Relaxed structures from a DFT study of gaseous BCl2(NH3); name: amminedichloroboron

They can include metastable forms and fragments. An ion may have rearranged or come apart. Learned potentials proposed many of the starting structures.

The neutral form of BCl2(NH3) (1 B, 2 Cl, 3 H and 1 N atoms, doublet), relaxed in ωB97X-D3(BJ):
7
pbc="F F F"
B 0.163 -0.798 0.477
Cl -0.497 -0.361 2.103
Cl 1.958 -0.935 0.31
N -0.326 0.336 -0.553
H -1.34 0.406 -0.535
H -0.022 0.102 -1.495
H 0.065 1.25 -0.307

The cation of BCl2(NH3) (1 B, 2 Cl, 3 H and 1 N atoms, charge +1, singlet), relaxed in ωB97X-D3(BJ):
7
pbc="F F F"
B 0.307 -0.524 0.586
Cl -0.652 -0.754 1.969
Cl 1.839 -1.179 0.249
N -0.279 0.434 -0.509
H -1.297 0.525 -0.44
H -0.037 0.123 -1.455
H 0.118 1.374 -0.399

The anion of BCl2(NH3) (1 B, 2 Cl, 3 H and 1 N atoms, charge -1, singlet), relaxed in ωB97X-D3(BJ):
7
pbc="F F F"
B 0.558 -1.63 0.192
Cl 2.239 -0.755 0.297
Cl 0.217 -1.696 -1.674
N -0.961 1.235 0.404
H 0.012 1.514 0.493
H -0.992 0.326 0.868
H -1.074 1.006 -0.58
